Relaxed structures from a DFT study of trifluoroacetylacetone (enol) adsorbed on bare Rh(111)

They can include metastable forms and reference structures, such as a clean host or a free molecule. Learned potentials proposed many of the starting structures, and made any amorphous part.

A slab (C5F3H5O2Rh64), relaxed in r2SCAN+rVV10 with the first 32 atoms held:
79
Lattice="10.7142 0 0 -5.3571 9.2788 0 0 0 27" pbc="T T F"
Rh 0 1.546 5
Rh 2.679 1.546 5
Rh 5.357 1.546 5
Rh 8.036 1.546 5
Rh -1.339 3.866 5
Rh 1.339 3.866 5
Rh 4.018 3.866 5
Rh 6.696 3.866 5
Rh -2.679 6.186 5
Rh 0 6.186 5
Rh 2.679 6.186 5
Rh 5.357 6.186 5
Rh -4.018 8.506 5
Rh -1.339 8.506 5
Rh 1.339 8.506 5
Rh 4.018 8.506 5
Rh 1.339 0.773 7.187
Rh 4.018 0.773 7.187
Rh 6.696 0.773 7.187
Rh 9.375 0.773 7.187
Rh 0 3.093 7.187
Rh 2.679 3.093 7.187
Rh 5.357 3.093 7.187
Rh 8.036 3.093 7.187
Rh -1.339 5.413 7.187
Rh 1.339 5.413 7.187
Rh 4.018 5.413 7.187
Rh 6.696 5.413 7.187
Rh -2.679 7.732 7.187
Rh 0 7.732 7.187
Rh 2.679 7.732 7.187
Rh 5.357 7.732 7.187
Rh 0.006 0.013 9.335
Rh 2.676 0.005 9.337
Rh 5.351 0 9.327
Rh 8.037 0.005 9.325
Rh -1.341 2.334 9.341
Rh 1.329 2.338 9.34
Rh 4.007 2.327 9.333
Rh 6.694 2.325 9.325
Rh -0.011 4.633 9.344
Rh 2.655 4.634 9.345
Rh 5.355 4.641 9.34
Rh 1.331 6.952 9.333
Rh 4.017 6.956 9.33
Rh -2.667 4.633 9.352
Rh -3.984 6.945 9.373
Rh -1.326 6.94 9.371
Rh -0.008 1.531 11.478
Rh 5.34 1.546 11.48
Rh 8.019 1.53 11.469
Rh 2.662 1.57 11.493
Rh 3.996 3.869 11.487
Rh 6.637 3.86 11.478
Rh 0.053 6.243 11.492
Rh 2.71 6.217 11.475
Rh 5.345 6.2 11.488
Rh -4.025 8.525 11.49
Rh -1.354 8.548 11.48
Rh 1.347 8.539 11.478
Rh 4.021 8.514 11.482
Rh 1.317 3.908 11.637
Rh -2.694 6.201 11.564
Rh -1.399 3.824 11.652
C 0.644 4.573 13.545
O 0.407 5.922 13.485
C -0.58 3.751 13.645
C -1.905 4.293 13.679
O -2.107 5.674 13.738
H -1.175 6.059 13.758
H 6.71 3.856 13.882
H -0.462 2.739 14.023
H 7.79 2.479 14.215
C 7.676 3.558 14.319
F 2.835 4.938 14.414
C 1.692 4.263 14.607
F 1.987 2.951 14.662
H 7.634 3.822 15.381
F 1.236 4.612 15.83

A slab (C5F3H5O2Rh64), relaxed in r2SCAN+rVV10 with the first 32 atoms held:
79
Lattice="10.7142 0 0 -5.3571 9.2788 0 0 0 27" pbc="T T F"
Rh 0 1.546 5
Rh 2.679 1.546 5
Rh 5.357 1.546 5
Rh 8.036 1.546 5
Rh -1.339 3.866 5
Rh 1.339 3.866 5
Rh 4.018 3.866 5
Rh 6.696 3.866 5
Rh -2.679 6.186 5
Rh 0 6.186 5
Rh 2.679 6.186 5
Rh 5.357 6.186 5
Rh -4.018 8.506 5
Rh -1.339 8.506 5
Rh 1.339 8.506 5
Rh 4.018 8.506 5
Rh 1.339 0.773 7.187
Rh 4.018 0.773 7.187
Rh 6.696 0.773 7.187
Rh 9.375 0.773 7.187
Rh 0 3.093 7.187
Rh 2.679 3.093 7.187
Rh 5.357 3.093 7.187
Rh 8.036 3.093 7.187
Rh -1.339 5.413 7.187
Rh 1.339 5.413 7.187
Rh 4.018 5.413 7.187
Rh 6.696 5.413 7.187
Rh -2.679 7.732 7.187
Rh 0 7.732 7.187
Rh 2.679 7.732 7.187
Rh 5.357 7.732 7.187
Rh 2.669 0.007 9.331
Rh 5.358 0.008 9.328
Rh 8.034 0.014 9.338
Rh 4.018 2.319 9.338
Rh 6.7 2.329 9.348
Rh -0.013 4.633 9.344
Rh 2.682 4.63 9.331
Rh 8.023 4.638 9.328
Rh -4.023 6.966 9.331
Rh -1.346 6.96 9.33
Rh 1.342 6.961 9.322
Rh 4.023 6.959 9.338
Rh -0.011 0.022 9.358
Rh 1.309 2.31 9.369
Rh 9.357 2.326 9.363
Rh 5.375 4.626 9.351
Rh 5.317 1.538 11.483
Rh 2.671 1.55 11.491
Rh 1.361 3.883 11.476
Rh 4.03 3.864 11.493
Rh -1.331 3.955 11.479
Rh -2.699 6.237 11.473
Rh 0.017 6.207 11.476
Rh 2.678 6.174 11.481
Rh 5.364 6.172 11.484
Rh -4.018 8.515 11.486
Rh -1.344 8.511 11.487
Rh 1.314 8.483 11.466
Rh 4.013 8.455 11.48
Rh 8 1.469 11.621
Rh -0.024 1.568 11.611
Rh 6.742 3.857 11.661
O -0.689 1.77 13.625
C 7.608 2.03 13.648
C 7.609 3.504 13.551
O -1.769 4.018 13.578
C 8.801 1.226 13.68
H -1.154 3.222 13.777
H 4.122 8.453 13.783
H 6.701 1.582 14.043
H 2.404 8.68 14.232
C 3.398 9.127 14.275
F 6.822 5.538 14.508
C 6.824 4.205 14.649
F 5.548 3.785 14.687
H 3.723 9.195 15.319
F 7.362 3.942 15.861

A slab (C5F3H5O2Rh64), relaxed in rev-vdW-DF2 with the first 32 atoms held:
79
Lattice="10.7806 0 0 -5.3903 9.3363 0 0 0 27.1674" pbc="T T F"
Rh 0 1.556 5.031
Rh 2.696 1.556 5.031
Rh 5.39 1.556 5.031
Rh 8.086 1.556 5.031
Rh -1.347 3.89 5.031
Rh 1.347 3.89 5.031
Rh 4.043 3.89 5.031
Rh 6.737 3.89 5.031
Rh -2.696 6.224 5.031
Rh 0 6.224 5.031
Rh 2.696 6.224 5.031
Rh 5.39 6.224 5.031
Rh -4.043 8.559 5.031
Rh -1.347 8.559 5.031
Rh 1.347 8.559 5.031
Rh 4.043 8.559 5.031
Rh 1.347 0.778 7.232
Rh 4.043 0.778 7.232
Rh 6.737 0.778 7.232
Rh 9.433 0.778 7.232
Rh 0 3.112 7.232
Rh 2.696 3.112 7.232
Rh 5.39 3.112 7.232
Rh 8.086 3.112 7.232
Rh -1.347 5.447 7.232
Rh 1.347 5.447 7.232
Rh 4.043 5.447 7.232
Rh 6.738 5.447 7.232
Rh -2.696 7.78 7.232
Rh 0 7.78 7.232
Rh 2.696 7.78 7.232
Rh 5.39 7.78 7.232
Rh 0.005 0.012 9.395
Rh 2.691 0.006 9.397
Rh 5.383 0 9.388
Rh 8.085 0.005 9.384
Rh -1.35 2.348 9.402
Rh 4.031 2.341 9.393
Rh 6.734 2.339 9.385
Rh 1.336 2.354 9.402
Rh -2.685 4.663 9.413
Rh -0.012 4.662 9.408
Rh 2.67 4.663 9.407
Rh 5.386 4.67 9.397
Rh -4.012 6.989 9.43
Rh -1.336 6.984 9.432
Rh 1.338 6.996 9.395
Rh 4.041 7.001 9.388
Rh -0.008 1.54 11.549
Rh 8.067 1.539 11.54
Rh 6.679 3.883 11.544
Rh 2.728 6.254 11.544
Rh 1.354 8.59 11.549
Rh 2.679 1.579 11.564
Rh 5.372 1.556 11.552
Rh 4.021 3.893 11.558
Rh -2.711 6.235 11.634
Rh 5.378 6.236 11.559
Rh 0.053 6.279 11.565
Rh -4.05 8.576 11.563
Rh -1.363 8.599 11.553
Rh 4.046 8.566 11.555
Rh -1.409 3.845 11.721
Rh 1.326 3.933 11.71
C 0.642 4.598 13.636
O 0.393 5.953 13.57
C -0.582 3.768 13.721
C -1.914 4.307 13.772
O -2.119 5.692 13.836
H -1.174 6.082 13.845
H 6.764 3.849 14.006
H -0.457 2.749 14.102
H 7.87 2.474 14.327
C 7.746 3.56 14.431
F 2.824 4.993 14.563
C 1.677 4.299 14.727
F 1.986 2.979 14.79
H 7.721 3.826 15.503
F 1.177 4.644 15.949

A slab (C5F3H5O2Rh64), relaxed in vdW-DF2 with the first 32 atoms held:
79
Lattice="11.1738 0 0 -5.5869 9.6768 0 0 0 28.1583" pbc="T T F"
Rh 0 1.612 5.215
Rh 2.794 1.612 5.215
Rh 5.587 1.612 5.215
Rh 8.381 1.612 5.215
Rh -1.396 4.032 5.215
Rh 1.396 4.032 5.215
Rh 4.19 4.032 5.215
Rh 6.983 4.032 5.215
Rh -2.794 6.451 5.215
Rh 0 6.451 5.215
Rh 2.794 6.451 5.215
Rh 5.587 6.451 5.215
Rh -4.19 8.871 5.215
Rh -1.396 8.871 5.215
Rh 1.396 8.871 5.215
Rh 4.19 8.871 5.215
Rh 1.396 0.806 7.495
Rh 4.19 0.806 7.495
Rh 6.983 0.806 7.495
Rh 9.777 0.806 7.495
Rh 0 3.226 7.495
Rh 2.794 3.226 7.495
Rh 5.587 3.226 7.495
Rh 8.381 3.226 7.495
Rh -1.396 5.645 7.495
Rh 1.396 5.645 7.495
Rh 4.19 5.645 7.495
Rh 6.983 5.645 7.495
Rh -2.794 8.064 7.495
Rh 0 8.064 7.495
Rh 2.794 8.064 7.495
Rh 5.587 8.064 7.495
Rh 0.001 0.013 9.727
Rh 2.791 0.005 9.735
Rh 5.582 0 9.729
Rh 8.377 0.004 9.727
Rh -1.397 2.434 9.746
Rh 1.387 2.441 9.737
Rh 4.179 2.426 9.731
Rh 6.981 2.425 9.725
Rh 2.768 4.834 9.743
Rh 5.582 4.841 9.735
Rh 1.383 7.247 9.746
Rh -4.174 7.253 9.729
Rh 4.179 7.255 9.73
Rh -2.771 4.83 9.769
Rh -0.007 4.831 9.751
Rh -1.373 7.236 9.774
Rh -0.001 1.586 11.954
Rh 2.78 1.633 11.982
Rh 5.573 1.618 11.975
Rh 8.362 1.604 11.966
Rh 4.179 4.035 11.976
Rh 6.939 4.033 11.969
Rh -2.824 6.472 11.982
Rh 0.024 6.497 12.035
Rh 2.828 6.482 11.963
Rh 5.586 6.462 11.974
Rh -4.196 8.878 11.976
Rh -1.415 8.906 11.978
Rh 1.401 8.907 11.975
Rh 4.197 8.876 11.976
Rh -1.45 3.994 12.149
Rh 1.379 4.058 12.139
C 0.679 4.672 14.14
O 0.472 6.037 14.065
C -0.576 3.862 14.305
H -0.443 2.803 14.49
C -1.783 4.406 14.796
H -1.112 6.184 14.756
H 8.362 2.523 15.026
H 7.299 3.953 14.993
F 2.924 5.018 15.016
O -1.959 5.72 15.016
C 1.746 4.347 15.205
F 2.035 3.001 15.264
C 8.264 3.564 15.328
H 8.281 3.625 16.422
F 1.291 4.702 16.466
